Relaxed surfaces of CrTiSbO6 (P42nm)

Miller indices refer to the conventional cell with roughly a = 4.7 Å, c = 9.2 Å. A slab's termination, or an adsorbate's site, needn't be the most stable one. Unless it was free, the lattice is the bulk crystal's, which may come from another functional.

A (110) slab with CH3 added as an adsorbate (1 C, 12 Cr, 3 H, 72 O, 12 Sb and 12 Ti atoms, net moment 1 μB), relaxed in r2SCAN+U with the first 36 atoms held:
112
Lattice="6.5147 0 0 0 18.1654 0 0 0 23.7697" pbc="T T F"
O 3.254 3.015 6.142
O 3.252 6.054 6.141
O 3.255 9.049 6.111
O 3.253 12.098 6.141
O 3.254 15.136 6.141
O 3.252 18.132 6.111
Ti 3.254 7.491 7.132
Ti 3.252 16.573 7.132
O 1.22 4.519 7.225
O 5.285 4.52 7.23
O 1.212 7.546 7.214
O 5.295 7.544 7.217
O 1.22 13.603 7.226
O 5.285 13.602 7.228
O 1.21 16.627 7.212
O 5.293 16.628 7.219
O 1.196 1.54 7.271
Sb 3.25 1.5 7.306
O 5.306 1.537 7.278
Cr 3.252 4.525 7.316
O 1.198 10.62 7.274
Sb 3.254 10.582 7.306
O 5.309 10.622 7.275
Cr 3.253 13.607 7.316
Cr 6.51 9.072 7.443
Cr 6.51 18.155 7.443
Ti 6.506 2.962 7.527
Sb 6.512 6.036 7.454
Ti 6.513 12.045 7.526
Sb 6.509 15.119 7.454
O 3.248 0.051 8.654
O 3.252 3.006 8.688
O 3.251 6.1 8.667
O 3.253 9.133 8.654
O 3.251 12.088 8.688
O 3.252 15.183 8.667
O 6.513 0.005 9.329
O 6.512 9.064 9.35
O 6.513 3.033 9.364
O 6.512 6.066 9.382
O 6.513 12.119 9.362
O 6.513 15.156 9.377
Cr 3.255 0.033 10.62
Sb 6.511 1.471 10.629
O 4.558 1.58 10.647
Ti 3.253 3.024 10.601
Cr 6.51 4.558 10.636
Sb 3.254 6.088 10.629
O 1.939 7.594 10.645
O 4.568 7.594 10.642
Ti 6.51 7.558 10.63
Cr 3.254 9.127 10.634
O 1.941 10.639 10.639
O 4.567 10.639 10.636
Sb 6.511 10.581 10.632
Ti 3.254 12.141 10.627
O 1.972 13.631 10.646
O 4.536 13.63 10.642
Cr 6.511 13.67 10.631
Sb 3.254 15.187 10.638
O 1.948 16.685 10.643
O 4.561 16.684 10.636
O 1.951 1.577 10.651
O 1.972 4.54 10.653
O 4.534 4.539 10.65
Ti 6.511 16.671 10.688
O 6.51 3.03 11.899
O 6.507 6.068 11.891
O 6.51 9.068 11.917
O 6.51 12.118 11.904
O 6.51 15.15 11.911
O 6.508 18.16 11.889
O 3.268 0.015 12.592
O 3.259 6.1 12.614
O 3.255 9.122 12.629
O 3.257 12.084 12.585
O 3.259 15.178 12.628
O 3.249 3.017 12.667
Ti 0.014 2.967 13.728
Ti 6.512 12.058 13.735
Sb 6.506 6.056 13.813
Cr 6.512 9.09 13.819
Sb 0 15.121 13.839
Sb 3.261 1.45 13.891
Cr 3.257 4.607 13.924
O 1.243 1.616 14.046
O 1.229 4.552 14.049
O 1.203 10.619 13.996
Sb 3.255 10.594 13.961
O 5.307 10.619 13.999
O 1.223 13.584 14.046
Cr 3.256 13.594 13.963
O 5.291 13.585 14.05
Cr 6.514 18.157 14.026
O 5.279 1.636 14.076
O 5.279 4.543 14.067
Ti 3.252 7.53 14.145
O 1.215 7.558 14.054
O 5.29 7.562 14.056
O 1.237 16.582 14.133
O 5.279 16.579 14.145
Ti 3.258 16.519 14.169
O 3.256 6.073 15.144
O 3.255 12.089 15.144
O 3.26 0.002 15.161
O 3.212 3.043 15.203
O 3.253 9.058 15.173
O 3.254 15.101 15.172
C 3.767 3.014 16.516
H 4.858 3.073 16.483
H 3.474 2.089 17.011
H 3.383 3.876 17.061

A (110) slab with CH3 added as an adsorbate (1 C, 12 Cr, 3 H, 72 O, 12 Sb and 12 Ti atoms, net moment 1 μB), relaxed in r2SCAN+U with the first 36 atoms held:
112
Lattice="6.5147 0 0 0 18.1654 0 0 0 23.7697" pbc="T T F"
O 3.254 3.015 6.142
O 3.252 6.054 6.141
O 3.255 9.049 6.111
O 3.253 12.098 6.141
O 3.254 15.136 6.141
O 3.252 18.132 6.111
Ti 3.254 7.491 7.132
Ti 3.252 16.573 7.132
O 1.22 4.519 7.225
O 5.285 4.52 7.23
O 1.212 7.546 7.214
O 5.295 7.544 7.217
O 1.22 13.603 7.226
O 5.285 13.602 7.228
O 1.21 16.627 7.212
O 5.293 16.628 7.219
O 1.196 1.54 7.271
Sb 3.25 1.5 7.306
O 5.306 1.537 7.278
Cr 3.252 4.525 7.316
O 1.198 10.62 7.274
Sb 3.254 10.582 7.306
O 5.309 10.622 7.275
Cr 3.253 13.607 7.316
Cr 6.51 9.072 7.443
Cr 6.51 18.155 7.443
Ti 6.506 2.962 7.527
Sb 6.512 6.036 7.454
Ti 6.513 12.045 7.526
Sb 6.509 15.119 7.454
O 3.248 0.051 8.654
O 3.252 3.006 8.688
O 3.251 6.1 8.667
O 3.253 9.133 8.654
O 3.251 12.088 8.688
O 3.252 15.183 8.667
O 6.512 9.105 9.337
O 6.513 3.031 9.364
O 6.513 6.04 9.367
O 6.512 12.118 9.368
O 6.512 15.152 9.382
O 6.513 18.152 9.351
Cr 3.252 0.046 10.634
Sb 6.51 1.494 10.633
O 1.94 1.566 10.646
O 4.566 1.566 10.644
Ti 3.253 3.054 10.61
Cr 6.51 4.581 10.627
Sb 3.252 6.105 10.625
Ti 6.51 7.585 10.65
Cr 3.256 9.116 10.616
Sb 6.512 10.561 10.637
Ti 3.256 12.111 10.615
O 1.97 13.629 10.646
O 4.539 13.629 10.641
Cr 6.512 13.644 10.637
Sb 3.255 15.174 10.636
Ti 6.51 16.635 10.631
O 1.936 16.684 10.643
O 4.571 16.686 10.636
O 1.975 4.549 10.657
O 4.53 4.548 10.654
O 1.962 7.605 10.663
O 4.546 7.602 10.657
O 1.951 10.648 10.66
O 4.558 10.65 10.652
O 6.508 3.033 11.917
O 6.504 6.036 11.91
O 6.506 9.094 11.932
O 6.511 12.118 11.915
O 6.509 15.155 11.893
O 6.509 18.155 11.924
O 3.255 0.053 12.62
O 3.255 3.013 12.605
O 3.258 6.12 12.642
O 3.261 12.101 12.607
O 3.262 15.192 12.613
O 3.268 9.113 12.666
Ti 6.512 2.958 13.739
Ti 6.514 12.055 13.742
Sb 0.004 6.029 13.802
Sb 6.51 15.127 13.815
Cr 6.513 18.158 13.825
Cr 3.258 4.493 13.939
Cr 6.513 9.082 13.885
O 1.203 1.543 14.01
Sb 3.256 1.498 13.963
O 5.309 1.542 14.009
Ti 3.26 7.6 14.013
O 1.215 10.644 14.024
Sb 3.256 10.644 13.985
O 5.298 10.648 14.034
O 1.224 13.615 14.048
Cr 3.255 13.63 13.967
O 1.227 4.511 14.078
O 5.287 4.516 14.088
O 1.234 7.518 14.101
O 5.281 7.509 14.144
O 5.287 13.614 14.057
O 1.212 16.635 14.059
Ti 3.256 16.58 14.138
O 5.295 16.638 14.06
O 3.26 3.023 15.141
O 3.254 9.04 15.141
O 3.252 15.155 15.146
O 3.246 6.036 15.216
O 3.248 12.132 15.176
O 3.252 18.144 15.169
H 4.752 5.788 16.623
C 3.664 5.911 16.564
H 3.197 5.028 17.004
H 3.379 6.807 17.118

A (110) slab with CH3 added as an adsorbate (1 C, 12 Cr, 3 H, 72 O, 12 Sb and 12 Ti atoms, net moment 1 μB), relaxed in r2SCAN+U with the first 36 atoms held:
112
Lattice="6.5147 0 0 0 18.1654 0 0 0 23.7697" pbc="T T F"
O 3.254 3.015 6.142
O 3.252 6.054 6.141
O 3.255 9.049 6.111
O 3.253 12.098 6.141
O 3.254 15.136 6.141
O 3.252 18.132 6.111
Ti 3.254 7.491 7.132
Ti 3.252 16.573 7.132
O 1.22 4.519 7.225
O 5.285 4.52 7.23
O 1.212 7.546 7.214
O 5.295 7.544 7.217
O 1.22 13.603 7.226
O 5.285 13.602 7.228
O 1.21 16.627 7.212
O 5.293 16.628 7.219
O 1.196 1.54 7.271
Sb 3.25 1.5 7.306
O 5.306 1.537 7.278
Cr 3.252 4.525 7.316
O 1.198 10.62 7.274
Sb 3.254 10.582 7.306
O 5.309 10.622 7.275
Cr 3.253 13.607 7.316
Cr 6.51 9.072 7.443
Cr 6.51 18.155 7.443
Ti 6.506 2.962 7.527
Sb 6.512 6.036 7.454
Ti 6.513 12.045 7.526
Sb 6.509 15.119 7.454
O 3.248 0.051 8.654
O 3.252 3.006 8.688
O 3.251 6.1 8.667
O 3.253 9.133 8.654
O 3.251 12.088 8.688
O 3.252 15.183 8.667
O 6.511 9.127 9.328
O 6.511 3.014 9.363
O 6.512 6.01 9.366
O 6.513 12.135 9.366
O 6.512 15.155 9.382
O 6.512 18.148 9.352
Cr 3.253 0.046 10.636
Sb 6.51 1.486 10.639
O 1.94 1.563 10.649
O 4.566 1.562 10.647
Ti 3.252 3.052 10.611
Cr 6.51 4.557 10.621
Sb 3.252 6.107 10.623
Ti 6.51 7.576 10.619
Cr 3.254 9.116 10.612
Sb 6.511 10.577 10.632
Ti 3.254 12.115 10.613
O 1.969 13.633 10.648
O 4.538 13.633 10.645
Cr 6.511 13.654 10.639
Sb 3.254 15.176 10.638
Ti 6.511 16.636 10.633
O 1.937 16.685 10.643
O 4.57 16.686 10.64
O 1.979 4.543 10.657
O 4.525 4.544 10.656
O 1.966 7.609 10.658
O 4.539 7.607 10.657
O 1.953 10.658 10.66
O 4.555 10.659 10.655
O 6.51 3.021 11.925
O 6.508 6.013 11.884
O 6.51 12.134 11.922
O 6.51 15.158 11.899
O 6.511 18.15 11.931
O 6.508 9.126 11.953
O 3.255 0.053 12.624
O 3.256 3.012 12.609
O 3.251 6.12 12.644
O 3.257 12.103 12.613
O 3.256 15.192 12.618
O 3.262 9.121 12.66
Ti -0.001 2.962 13.747
Ti 6.511 12.063 13.74
Sb 0.002 6.031 13.77
Cr 6.512 9.092 13.826
Sb 6.512 15.13 13.82
Cr 6.512 18.16 13.834
Cr 3.258 4.495 13.94
O 1.202 1.543 14.02
Sb 3.256 1.501 13.968
O 5.309 1.542 14.02
Ti 3.256 7.606 13.991
O 1.207 10.631 14.023
Sb 3.255 10.641 13.982
O 5.304 10.632 14.031
Cr 3.254 13.63 13.971
O 1.229 4.518 14.077
O 5.284 4.522 14.087
O 1.224 7.549 14.064
O 5.287 7.542 14.087
O 1.222 13.613 14.059
O 5.288 13.613 14.062
O 1.215 16.635 14.069
Ti 3.255 16.581 14.143
O 5.296 16.635 14.071
O 3.258 3.027 15.146
O 3.255 9.038 15.137
O 3.254 15.153 15.149
O 3.255 6.058 15.208
O 3.252 12.124 15.177
O 3.255 18.143 15.173
C 3.676 5.943 16.557
H 4.77 5.941 16.62
H 3.306 5.004 16.971
H 3.296 6.789 17.131

A (110) slab with CH3 added as an adsorbate (1 C, 12 Cr, 3 H, 72 O, 12 Sb and 12 Ti atoms, net moment 1 μB), relaxed in r2SCAN+U with the first 36 atoms held:
112
Lattice="6.5147 0 0 0 18.1654 0 0 0 23.7697" pbc="T T F"
O 3.254 3.015 6.142
O 3.252 6.054 6.141
O 3.255 9.049 6.111
O 3.253 12.098 6.141
O 3.254 15.136 6.141
O 3.252 18.132 6.111
Ti 3.254 7.491 7.132
Ti 3.252 16.573 7.132
O 1.22 4.519 7.225
O 5.285 4.52 7.23
O 1.212 7.546 7.214
O 5.295 7.544 7.217
O 1.22 13.603 7.226
O 5.285 13.602 7.228
O 1.21 16.627 7.212
O 5.293 16.628 7.219
O 1.196 1.54 7.271
Sb 3.25 1.5 7.306
O 5.306 1.537 7.278
Cr 3.252 4.525 7.316
O 1.198 10.62 7.274
Sb 3.254 10.582 7.306
O 5.309 10.622 7.275
Cr 3.253 13.607 7.316
Cr 6.51 9.072 7.443
Cr 6.51 18.155 7.443
Ti 6.506 2.962 7.527
Sb 6.512 6.036 7.454
Ti 6.513 12.045 7.526
Sb 6.509 15.119 7.454
O 3.248 0.051 8.654
O 3.252 3.006 8.688
O 3.251 6.1 8.667
O 3.253 9.133 8.654
O 3.251 12.088 8.688
O 3.252 15.183 8.667
O 6.512 9.087 9.332
O 6.512 18.152 9.348
O 6.511 3.036 9.363
O 6.512 6.067 9.375
O 6.513 12.111 9.365
O 6.512 15.15 9.381
Cr 3.253 0.044 10.632
Sb 6.511 1.491 10.629
O 1.941 1.566 10.64
O 4.566 1.565 10.636
Ti 3.254 3.046 10.613
Cr 6.51 4.583 10.626
Sb 3.253 6.1 10.627
Cr 3.255 9.119 10.622
O 4.558 10.643 10.646
Sb 6.512 10.558 10.64
Ti 3.254 12.117 10.623
O 1.97 13.627 10.642
O 4.538 13.627 10.639
Cr 6.511 13.639 10.638
Sb 3.254 15.174 10.635
Ti 6.511 16.63 10.633
O 1.936 16.686 10.637
O 4.571 16.686 10.634
O 1.973 4.548 10.653
O 4.533 4.549 10.65
O 1.954 7.599 10.656
O 4.553 7.598 10.652
Ti 6.511 7.598 10.67
O 1.95 10.642 10.651
O 6.509 3.033 11.905
O 6.508 6.063 11.904
O 6.509 9.062 11.892
O 6.51 12.11 11.907
O 6.51 15.153 11.889
O 6.51 18.156 11.918
O 3.256 0.052 12.614
O 3.257 3.008 12.596
O 3.254 6.117 12.636
O 3.257 12.1 12.6
O 3.256 15.194 12.608
O 3.262 9.11 12.668
Ti 0 2.953 13.729
Ti 6.513 12.041 13.748
Sb 0.002 6.024 13.812
Sb 6.512 15.12 13.816
Cr 6.513 18.152 13.821
Cr 3.259 4.49 13.931
O 1.204 1.539 14.001
Sb 3.257 1.494 13.961
O 5.308 1.538 14.004
O 1.227 4.501 14.049
Ti 3.257 7.593 14.028
Cr 6.512 9.07 14.001
Sb 3.256 10.647 13.99
O 1.224 10.663 14.031
O 5.288 10.664 14.039
O 1.226 13.615 14.047
Cr 3.255 13.63 13.967
O 5.285 13.615 14.049
O 5.287 4.504 14.063
O 1.245 7.481 14.139
O 1.214 16.635 14.052
Ti 3.256 16.578 14.136
O 5.297 16.635 14.055
O 5.266 7.474 14.169
O 3.258 3.021 15.134
O 3.254 9.037 15.142
O 3.254 15.156 15.144
O 3.25 6.011 15.223
O 3.253 12.139 15.176
O 3.255 18.141 15.166
C 3.768 5.891 16.539
H 4.863 5.963 16.535
H 3.482 4.922 16.949
H 3.375 6.699 17.158

A (110) slab with CH3 added as an adsorbate (1 C, 12 Cr, 3 H, 72 O, 12 Sb and 12 Ti atoms, net moment 1 μB), relaxed in r2SCAN+U with the first 36 atoms held:
112
Lattice="6.5147 0 0 0 18.1654 0 0 0 23.7697" pbc="T T F"
O 3.254 3.015 6.142
O 3.252 6.054 6.141
O 3.255 9.049 6.111
O 3.253 12.098 6.141
O 3.254 15.136 6.141
O 3.252 18.132 6.111
Ti 3.254 7.491 7.132
Ti 3.252 16.573 7.132
O 1.22 4.519 7.225
O 5.285 4.52 7.23
O 1.212 7.546 7.214
O 5.295 7.544 7.217
O 1.22 13.603 7.226
O 5.285 13.602 7.228
O 1.21 16.627 7.212
O 5.293 16.628 7.219
O 1.196 1.54 7.271
Sb 3.25 1.5 7.306
O 5.306 1.537 7.278
Cr 3.252 4.525 7.316
O 1.198 10.62 7.274
Sb 3.254 10.582 7.306
O 5.309 10.622 7.275
Cr 3.253 13.607 7.316
Cr 6.51 9.072 7.443
Cr 6.51 18.155 7.443
Ti 6.506 2.962 7.527
Sb 6.512 6.036 7.454
Ti 6.513 12.045 7.526
Sb 6.509 15.119 7.454
O 3.248 0.051 8.654
O 3.252 3.006 8.688
O 3.251 6.1 8.667
O 3.253 9.133 8.654
O 3.251 12.088 8.688
O 3.252 15.183 8.667
O 6.511 9.095 9.334
O 6.512 18.152 9.349
O 6.511 3.034 9.364
O 6.511 6.059 9.372
O 6.512 12.114 9.366
O 6.511 15.151 9.382
Cr 3.252 0.045 10.632
Sb 6.51 1.492 10.631
O 1.94 1.567 10.643
O 4.565 1.565 10.638
Ti 3.254 3.049 10.61
Cr 6.51 4.583 10.626
Sb 3.252 6.102 10.627
Cr 3.255 9.118 10.62
O 4.558 10.645 10.649
Sb 6.511 10.558 10.639
Ti 3.255 12.116 10.621
O 1.97 13.628 10.643
O 4.537 13.628 10.641
Cr 6.511 13.64 10.637
Sb 3.253 15.175 10.635
Ti 6.509 16.632 10.632
O 1.936 16.686 10.638
O 4.57 16.687 10.635
O 1.973 4.548 10.655
O 4.532 4.549 10.652
O 1.955 7.601 10.658
O 4.55 7.599 10.654
Ti 6.51 7.594 10.662
O 1.949 10.644 10.654
O 6.507 3.033 11.91
O 6.505 6.053 11.904
O 6.507 9.073 11.907
O 6.509 12.113 11.91
O 6.509 15.154 11.89
O 6.509 18.156 11.921
O 3.257 0.051 12.616
O 3.259 3.009 12.6
O 3.256 6.117 12.639
O 3.256 12.1 12.601
O 3.257 15.194 12.61
O 3.263 9.111 12.666
Ti 6.513 2.955 13.733
Ti 6.512 12.046 13.746
Sb 0.001 6.026 13.806
Sb 6.51 15.122 13.815
Cr 6.512 18.153 13.822
Cr 3.257 4.489 13.935
Cr 6.51 9.074 13.947
O 1.203 1.54 14.001
Sb 3.255 1.495 13.96
O 5.307 1.539 14.007
Ti 3.256 7.596 14.019
Sb 3.254 10.646 13.987
O 1.218 10.655 14.026
O 5.289 10.657 14.035
O 1.223 13.615 14.048
Cr 3.253 13.63 13.966
O 5.283 13.615 14.05
O 1.224 4.504 14.059
O 5.286 4.508 14.077
O 1.24 7.494 14.123
O 1.212 16.634 14.054
Ti 3.254 16.579 14.136
O 5.296 16.635 14.059
O 5.269 7.486 14.158
O 3.255 3.019 15.136
O 3.253 9.037 15.141
O 3.253 15.155 15.144
O 3.245 6.018 15.219
O 3.25 12.136 15.175
O 3.252 18.141 15.166
C 3.707 5.901 16.554
H 4.801 5.953 16.592
H 3.387 4.94 16.958
H 3.303 6.72 17.152

A (110) slab with CH3 added as an adsorbate (1 C, 12 Cr, 3 H, 72 O, 12 Sb and 12 Ti atoms, net moment 1 μB), relaxed in r2SCAN+U with the first 36 atoms held:
112
Lattice="6.5147 0 0 0 18.1654 0 0 0 23.7697" pbc="T T F"
O 3.254 3.015 6.142
O 3.252 6.054 6.141
O 3.255 9.049 6.111
O 3.253 12.098 6.141
O 3.254 15.136 6.141
O 3.252 18.132 6.111
Ti 3.254 7.491 7.132
Ti 3.252 16.573 7.132
O 1.22 4.519 7.225
O 5.285 4.52 7.23
O 1.212 7.546 7.214
O 5.295 7.544 7.217
O 1.22 13.603 7.226
O 5.285 13.602 7.228
O 1.21 16.627 7.212
O 5.293 16.628 7.219
O 1.196 1.54 7.271
Sb 3.25 1.5 7.306
O 5.306 1.537 7.278
Cr 3.252 4.525 7.316
O 1.198 10.62 7.274
Sb 3.254 10.582 7.306
O 5.309 10.622 7.275
Cr 3.253 13.607 7.316
Cr 6.51 9.072 7.443
Cr 6.51 18.155 7.443
Ti 6.506 2.962 7.527
Sb 6.512 6.036 7.454
Ti 6.513 12.045 7.526
Sb 6.509 15.119 7.454
O 3.248 0.051 8.654
O 3.252 3.006 8.688
O 3.251 6.1 8.667
O 3.253 9.133 8.654
O 3.251 12.088 8.688
O 3.252 15.183 8.667
O 6.512 9.048 9.345
O 6.513 18.15 9.343
O 6.512 3.041 9.358
O 6.512 6.071 9.394
O 6.513 12.122 9.355
O 6.513 15.15 9.378
Cr 3.255 0.029 10.606
Sb 6.512 1.489 10.622
O 1.946 1.554 10.634
O 4.563 1.555 10.63
Ti 3.254 3.04 10.605
O 1.974 4.533 10.649
O 4.533 4.531 10.646
Sb 3.254 6.095 10.632
Cr 3.254 9.128 10.633
O 1.944 10.647 10.629
O 4.565 10.647 10.626
Sb 6.511 10.559 10.602
Ti 3.254 12.117 10.631
O 1.969 13.631 10.637
O 4.54 13.631 10.634
Cr 6.511 13.645 10.633
Sb 3.255 15.17 10.632
Ti 6.512 16.631 10.633
O 1.936 16.678 10.623
O 4.573 16.677 10.617
Cr 6.512 4.58 10.666
Ti 6.511 7.506 10.725
O 1.94 7.595 10.658
O 4.568 7.596 10.653
O 6.51 3.022 11.873
O 6.512 9.086 11.899
O 6.511 12.108 11.885
O 6.51 15.156 11.887
O 6.509 18.153 11.915
O 6.508 6.063 11.982
O 3.251 2.968 12.631
O 3.262 6.082 12.6
O 3.256 9.163 12.618
O 3.257 12.11 12.583
O 3.258 15.19 12.608
O 3.264 18.146 12.573
Ti 0.013 3.022 13.704
Ti 6.513 12.053 13.72
Cr 6.514 0 13.823
Cr 0.001 9.098 13.794
Sb 0 15.125 13.814
Sb 3.26 1.425 13.869
Cr 3.261 4.574 13.888
O 1.224 1.52 13.998
O 5.295 1.527 14.017
O 1.269 4.425 13.965
O 5.248 4.406 13.992
Sb 6.512 6.078 14.016
O 1.25 7.675 13.972
O 5.265 7.679 13.973
Sb 3.257 10.613 13.967
O 1.211 10.661 13.987
O 5.303 10.66 13.989
O 1.226 13.616 14.036
Cr 3.257 13.612 13.954
O 5.288 13.617 14.039
Ti 3.257 7.567 14.119
Ti 3.257 16.545 14.134
O 1.219 16.631 14.056
O 5.296 16.631 14.064
O 3.263 6.069 15.084
O 3.257 12.123 15.14
O 3.212 2.991 15.179
O 3.256 9.089 15.176
O 3.255 15.139 15.15
O 3.256 18.147 15.151
H 4.876 2.96 16.438
C 3.784 2.95 16.484
H 3.459 2.044 16.994
H 3.445 3.833 17.023

A (110) slab (12 Cr, 72 O, 12 Sb and 12 Ti atoms), relaxed in r2SCAN+U with the first 36 atoms held:
108
Lattice="6.5147 0 0 0 18.1654 0 0 0 23.7697" pbc="T T F"
O 3.254 3.015 6.142
O 3.252 6.054 6.141
O 3.255 9.049 6.111
O 3.253 12.098 6.141
O 3.254 15.136 6.141
O 3.252 18.132 6.111
Ti 3.254 7.491 7.132
Ti 3.252 16.573 7.132
O 1.22 4.519 7.225
O 5.285 4.52 7.23
O 1.212 7.546 7.214
O 5.295 7.544 7.217
O 1.22 13.603 7.226
O 5.285 13.602 7.228
O 1.21 16.627 7.212
O 5.293 16.628 7.219
O 1.196 1.54 7.271
Sb 3.25 1.5 7.306
O 5.306 1.537 7.278
Cr 3.252 4.525 7.316
O 1.198 10.62 7.274
Sb 3.254 10.582 7.306
O 5.309 10.622 7.275
Cr 3.253 13.607 7.316
Cr 6.51 9.072 7.443
Cr 6.51 18.155 7.443
Ti 6.506 2.962 7.527
Sb 6.512 6.036 7.454
Ti 6.513 12.045 7.526
Sb 6.509 15.119 7.454
O 3.248 0.051 8.654
O 3.252 3.006 8.688
O 3.251 6.1 8.667
O 3.253 9.133 8.654
O 3.251 12.088 8.688
O 3.252 15.183 8.667
O 6.511 9.067 9.347
O 6.511 18.149 9.347
O 6.511 3.032 9.362
O 6.512 6.068 9.38
O 6.511 12.115 9.361
O 6.511 15.15 9.38
Cr 3.252 0.045 10.634
Sb 6.51 1.488 10.634
O 1.937 1.56 10.635
O 4.568 1.56 10.634
Ti 3.252 3.045 10.634
O 1.967 4.546 10.635
O 4.538 4.546 10.634
Cr 6.51 4.564 10.634
Sb 3.253 6.095 10.634
O 1.935 7.603 10.635
O 4.571 7.602 10.635
Ti 6.511 7.552 10.634
Cr 3.254 9.128 10.634
O 1.938 10.642 10.635
O 4.569 10.643 10.634
Sb 6.511 10.571 10.634
Ti 3.253 12.128 10.634
O 1.968 13.628 10.635
O 4.539 13.628 10.633
Cr 6.51 13.646 10.634
Sb 3.253 15.178 10.634
Ti 6.51 16.635 10.634
O 1.934 16.685 10.635
O 4.571 16.686 10.634
O 6.51 3.032 11.907
O 6.51 6.067 11.889
O 6.51 9.067 11.921
O 6.51 12.114 11.907
O 6.51 15.15 11.889
O 6.51 18.149 11.921
O 3.252 0.051 12.614
O 3.253 3.006 12.58
O 3.252 6.1 12.602
O 3.254 9.133 12.614
O 3.254 12.088 12.58
O 3.254 15.183 12.601
Ti 6.509 2.962 13.742
Ti 6.511 12.045 13.741
Sb 6.511 6.037 13.814
Cr 6.51 9.073 13.824
Sb 6.51 15.119 13.814
Cr 6.511 18.155 13.825
O 1.197 1.539 13.995
Sb 3.252 1.5 13.962
O 5.308 1.538 13.993
O 1.22 4.519 14.042
Cr 3.253 4.525 13.952
O 5.286 4.52 14.04
O 1.198 10.621 13.993
Sb 3.254 10.582 13.962
O 5.309 10.621 13.995
O 1.22 13.603 14.041
Cr 3.253 13.608 13.952
O 5.286 13.602 14.042
O 1.212 7.545 14.052
Ti 3.253 7.49 14.136
O 5.295 7.545 14.053
O 1.212 16.628 14.052
Ti 3.253 16.573 14.136
O 5.295 16.628 14.053
O 3.254 3.015 15.128
O 3.253 6.054 15.127
O 3.253 12.098 15.127
O 3.253 15.137 15.127
O 3.253 9.05 15.157
O 3.253 18.132 15.158
